Relaxed structures: Fd-3m Fe3O4(111) on P63/mmc WB2(0001)

1 cell of Fe3O4(111) on 4 of WB2(0001), with [1-10] along [11-20]; the film is strained by +2.1% and +2.1% in the plane and −2.3% along its normal. The learned potential PET-MAD placed the film on the substrate, for up to three pairs of terminations. DFT then relaxed up to 6 Å on each side of the interface, with the rest of the substrate held and the rest of the film rigid, and the same atoms of each slab alone.

The interface (32 B, 18 Fe, 24 O and 16 W atoms), relaxed in r2SCAN+rVV10:
90
Lattice="6.0117 0 0 -3.0059 5.2063 0 0 0 40.32" pbc="T T F"
W 0.001 1.737 6.518
W 3.007 1.737 6.518
W -1.502 4.34 6.518
W 1.504 4.34 6.518
B 1.505 0.868 8.008
B 4.511 0.868 8.008
B 0.002 3.471 8.008
B 3.008 3.471 8.008
B 0.001 1.736 8.654
B 3.006 1.736 8.654
B -1.502 4.339 8.654
B 1.503 4.339 8.654
W 1.504 0.867 10.247
W 4.509 0.867 10.247
W 0.001 3.471 10.247
W 3.006 3.471 10.247
B 0 0 11.823
B 3.006 0 11.823
B 0 1.735 11.823
B 3.006 1.735 11.823
B -1.503 2.603 11.823
B 1.503 2.603 11.823
B -1.503 4.339 11.823
B 1.503 4.339 11.823
W 1.503 0.868 13.416
W 4.509 0.868 13.416
W 0 3.471 13.416
W 3.006 3.471 13.416
B 0.005 1.733 15.012
B 3.01 1.734 15.025
B -1.5 4.336 15.025
B 1.507 4.336 15.024
B 1.509 0.865 15.643
B 4.509 0.865 15.644
B 0.003 3.472 15.644
B 3.008 3.469 15.644
W 0.004 1.733 17.182
W 3.013 1.737 17.215
W -1.5 4.332 17.215
W 1.506 4.337 17.216
B 0.004 0.001 18.84
B 1.516 0.86 18.818
B 4.502 0.86 18.82
B -1.496 2.599 18.844
B 1.504 2.6 18.84
B 0.003 3.48 18.82
B 3.009 3.469 18.83
B 0.004 5.204 18.805
Fe 0.004 1.733 20.189
Fe 3.013 3.466 21.088
O 0.006 0.056 21.702
O -1.443 2.568 21.701
O 1.458 2.569 21.703
O 0.014 5.2 21.861
Fe 1.522 0.856 22.748
Fe 4.505 0.858 22.751
Fe 0.006 3.479 22.751
O 0.009 1.73 23.888
O 3.012 1.66 23.986
O -1.435 4.37 23.987
O 1.448 4.369 23.983
Fe 3.013 3.466 24.526
Fe 0.008 5.201 25.214
Fe 0.008 1.731 25.769
O 1.568 0.83 26.365
O 4.46 0.83 26.365
O 0.008 3.532 26.365
O 3.014 3.466 26.409
Fe 3.014 1.731 27.518
Fe -1.495 4.334 27.518
Fe 1.511 4.334 27.518
O 0.008 5.201 28.626
O 1.568 2.631 28.671
O 4.46 2.631 28.671
O 3.014 5.136 28.671
Fe 0.008 1.731 29.28
Fe 3.014 3.466 29.868
Fe 0.008 5.201 30.455
O 0.008 1.731 31.11
O 3.014 1.796 31.065
O -1.552 4.301 31.065
O 1.568 4.301 31.065
Fe -1.495 2.598 32.218
Fe 1.511 2.598 32.218
Fe -2.998 5.201 32.218
O 3.014 3.466 33.327
O 1.454 0.896 33.371
O 4.574 0.896 33.371
O 0.008 3.401 33.371
Fe 0.008 5.201 33.981

The strained slab of Fd-3m Fe3O4(111) alone (18 Fe and 24 O atoms), relaxed in r2SCAN+rVV10:
42
Lattice="6.0117 0 0 -3.0059 5.2063 0 0 0 26.88" pbc="T T F"
Fe 0.002 1.732 6.944
Fe 3.009 3.47 7.486
O 0.005 0.066 7.784
O -1.439 2.573 7.78
O 1.447 2.572 7.778
O 3.011 0.004 8.062
Fe 1.543 0.849 9.022
Fe 4.479 0.849 9.025
Fe 0.004 3.514 9.02
O 0.004 1.736 10.083
O 3.009 1.68 10.213
O -1.448 4.367 10.211
O 1.456 4.366 10.212
Fe 3.01 3.472 10.743
Fe 3.009 0 11.393
Fe 0.004 1.736 11.981
O 1.563 0.835 12.581
O 4.456 0.835 12.581
O 0.004 3.537 12.581
O 3.009 3.471 12.625
Fe 3.009 1.736 13.734
Fe -1.499 4.339 13.734
Fe 1.506 4.339 13.734
O 3.009 0 14.842
O 1.563 2.636 14.887
O 4.455 2.636 14.887
O 3.009 5.141 14.887
Fe 0.004 1.736 15.496
Fe 3.009 3.471 16.084
Fe 3.009 0 16.672
O 0.004 1.736 17.326
O 3.009 1.801 17.281
O -1.556 4.306 17.281
O 1.563 4.306 17.281
Fe 0.004 0 18.434
Fe -1.499 2.603 18.434
Fe 1.507 2.603 18.434
O 3.009 3.471 19.543
O 1.45 0.901 19.587
O 4.569 0.901 19.587
O 0.004 3.406 19.587
Fe 3.009 0 20.197

The interface (32 B, 18 Fe, 24 O and 16 W atoms), relaxed in r2SCAN+rVV10:
90
Lattice="6.0117 0 0 -3.0059 5.2063 0 0 0 40.96" pbc="T T F"
B 0.001 1.734 6.651
B 3.007 1.734 6.651
B -1.501 2.602 6.664
B 1.505 2.602 6.664
B -1.502 4.337 6.651
B 1.504 4.337 6.651
B -3.004 5.205 6.664
B 0.002 5.205 6.664
W 1.506 0.869 8.231
W 4.512 0.869 8.231
W 0.003 3.472 8.231
W 3.009 3.472 8.231
B 0 1.735 9.819
B 3.006 1.735 9.819
B -1.503 4.338 9.819
B 1.503 4.338 9.819
B 1.503 0.865 10.469
B 4.509 0.865 10.469
B 0 3.468 10.469
B 3.006 3.468 10.469
W 0 1.735 12.029
W 3.006 1.735 12.029
W -1.503 4.339 12.029
W 1.503 4.339 12.029
B 0 0 13.622
B 3.006 0 13.622
B 1.503 0.868 13.622
B 4.509 0.868 13.622
B -1.503 2.603 13.622
B 1.503 2.603 13.622
B 0 3.471 13.622
B 3.006 3.471 13.622
W 0.002 1.734 15.215
W 3.004 1.731 15.214
W -1.5 4.342 15.214
W 1.502 4.339 15.211
B 4.508 0.876 16.81
B -0.008 3.467 16.81
B 3.009 3.469 16.81
B 1.503 0.867 16.864
B 1.499 4.34 17.416
B 0.019 1.724 17.469
B 2.984 1.724 17.47
B -1.505 4.363 17.47
W 2.993 3.478 18.949
W 4.509 0.856 18.954
W 0.009 3.475 18.954
W 1.503 0.868 19.093
Fe 4.493 2.611 20.727
Fe 1.504 4.333 20.893
O 1.506 0.867 21.257
O 4.515 0.866 21.404
O 0.002 3.463 21.409
O 3 3.472 21.44
Fe 0.037 1.71 22.533
Fe 2.97 1.708 22.54
Fe -1.501 4.381 22.54
O -1.501 2.601 23.629
O 0.058 0.032 23.707
O 2.954 0.026 23.704
O 1.502 2.533 23.705
Fe 1.507 4.333 24.265
Fe 1.505 0.865 24.92
Fe -1.5 2.599 25.512
O 0.059 1.699 26.095
O 2.951 1.699 26.095
O 1.505 4.335 26.14
O -1.501 4.4 26.095
Fe 1.505 2.599 27.248
Fe -3.004 5.202 27.248
Fe 0.002 5.202 27.248
O 4.511 0.798 28.401
O 1.505 0.864 28.357
O 0.059 3.5 28.401
O 2.951 3.5 28.401
Fe -1.501 2.599 29.011
Fe 1.505 4.335 29.598
Fe 1.505 0.864 30.186
O -1.501 2.599 30.84
O 1.505 2.665 30.796
O 0.059 5.17 30.796
O 2.951 5.17 30.796
Fe 4.511 0.864 31.949
Fe 0.002 3.467 31.949
Fe 3.008 3.467 31.949
O -0.055 1.764 33.102
O 3.065 1.764 33.102
O -1.501 4.269 33.102
O 1.505 4.335 33.057
Fe 1.505 0.864 33.711

The interface (32 B, 18 Fe, 24 O and 16 W atoms), relaxed in r2SCAN+rVV10:
90
Lattice="6.0117 0 0 -3.0059 5.2063 0 0 0 40.96" pbc="T T F"
B 0.001 1.734 6.766
B 3.007 1.734 6.766
B -1.501 2.602 6.779
B 1.505 2.602 6.779
B -1.502 4.337 6.766
B 1.504 4.337 6.766
B -3.004 5.205 6.779
B 0.002 5.205 6.779
W 1.506 0.869 8.345
W 4.512 0.869 8.345
W 0.003 3.472 8.345
W 3.009 3.472 8.345
B 0 1.735 9.933
B 3.006 1.735 9.933
B -1.503 4.338 9.933
B 1.503 4.338 9.933
B 1.503 0.865 10.583
B 4.509 0.865 10.583
B 0 3.468 10.583
B 3.006 3.468 10.583
W 0 1.735 12.144
W 3.006 1.735 12.144
W -1.503 4.339 12.144
W 1.503 4.339 12.144
B 0 0 13.737
B 3.006 0 13.737
B 1.503 0.868 13.737
B 4.509 0.868 13.737
B -1.503 2.603 13.737
B 1.503 2.603 13.737
B 0 3.471 13.737
B 3.006 3.471 13.737
W 0.001 1.735 15.341
W 3.008 1.739 15.329
W -1.505 4.335 15.329
W 1.504 4.338 15.328
B 1.507 0.866 16.944
B 4.508 0.866 16.944
B 0.001 3.472 16.944
B 3.007 3.47 16.96
B -0.001 1.736 17.573
B 3.004 1.746 17.571
B -1.513 4.335 17.572
B 1.51 4.335 17.57
W 1.528 0.854 19.118
W 4.489 0.854 19.119
W 0.002 3.495 19.119
W 3.003 3.472 19.153
Fe 0.007 1.731 21.002
O 1.624 0.797 21.194
O 4.398 0.804 21.194
O 3.009 3.469 21.186
O -0.001 3.598 21.194
Fe 3.007 1.725 22.314
Fe -1.494 4.342 22.314
Fe 1.492 4.345 22.314
O 3.004 0.001 23.458
O 1.554 2.636 23.468
O 4.452 2.635 23.467
O 3.002 5.145 23.468
Fe -0.003 1.736 24.076
Fe 2.999 3.474 24.766
Fe 2.999 0.003 25.328
O -0.006 1.738 25.937
O 3 1.804 25.893
O -1.566 4.309 25.893
O 1.554 4.309 25.893
Fe 6.006 0.003 27.046
Fe 1.497 2.606 27.046
Fe 4.503 2.606 27.046
O 1.44 0.903 28.199
O 4.559 0.903 28.199
O -0.006 3.408 28.199
O 3 3.474 28.154
Fe 3 0.003 28.808
Fe -0.006 1.738 29.396
Fe 3 3.474 29.983
O 3 0.003 30.638
O -0.006 0.069 30.593
O -1.452 2.573 30.593
O 1.44 2.573 30.593
Fe 1.497 0.871 31.746
Fe 4.503 0.871 31.746
Fe -0.006 3.474 31.746
O -0.006 1.738 32.855
O 3 1.673 32.899
O -1.452 4.374 32.899
O 1.44 4.374 32.899
Fe 3 3.474 33.509
Fe 3 0.003 34.096

The strained slab of Fd-3m Fe3O4(111) alone (18 Fe and 24 O atoms), relaxed in r2SCAN+rVV10:
42
Lattice="6.0117 0 0 -3.0059 5.2063 0 0 0 26.88" pbc="T T F"
Fe -0.005 1.737 7.252
O 1.553 0.837 7.386
O 4.449 0.837 7.387
O -0.005 3.537 7.388
O 3.001 3.473 7.465
Fe 3.001 1.717 8.286
Fe 1.481 4.35 8.29
Fe -1.491 4.35 8.289
O 3.001 0.002 9.526
O 1.593 2.658 9.639
O 4.41 2.658 9.638
O 3.001 5.097 9.639
Fe -0.004 1.735 10.029
Fe 3.003 3.464 10.738
Fe 3.001 0.001 11.371
O -0.005 1.737 12.038
O 3.001 1.803 11.993
O -1.565 4.308 11.993
O 1.554 4.308 11.993
Fe 6.006 0.002 13.146
Fe 1.498 2.605 13.146
Fe 4.503 2.605 13.146
O 1.441 0.902 14.299
O 4.56 0.902 14.299
O -0.005 3.407 14.299
O 3 3.473 14.255
Fe 3 0.002 14.909
Fe -0.005 1.737 15.496
Fe 3 3.473 16.084
O 3 0.002 16.738
O -0.005 0.068 16.694
O -1.452 2.572 16.694
O 1.441 2.572 16.694
Fe 1.498 0.87 17.847
Fe 4.503 0.87 17.847
Fe -0.005 3.473 17.847
O -0.005 1.737 18.955
O 3 1.672 19
O -1.452 4.373 19
O 1.441 4.373 19
Fe 3 3.473 19.609
Fe 3 0.002 20.197
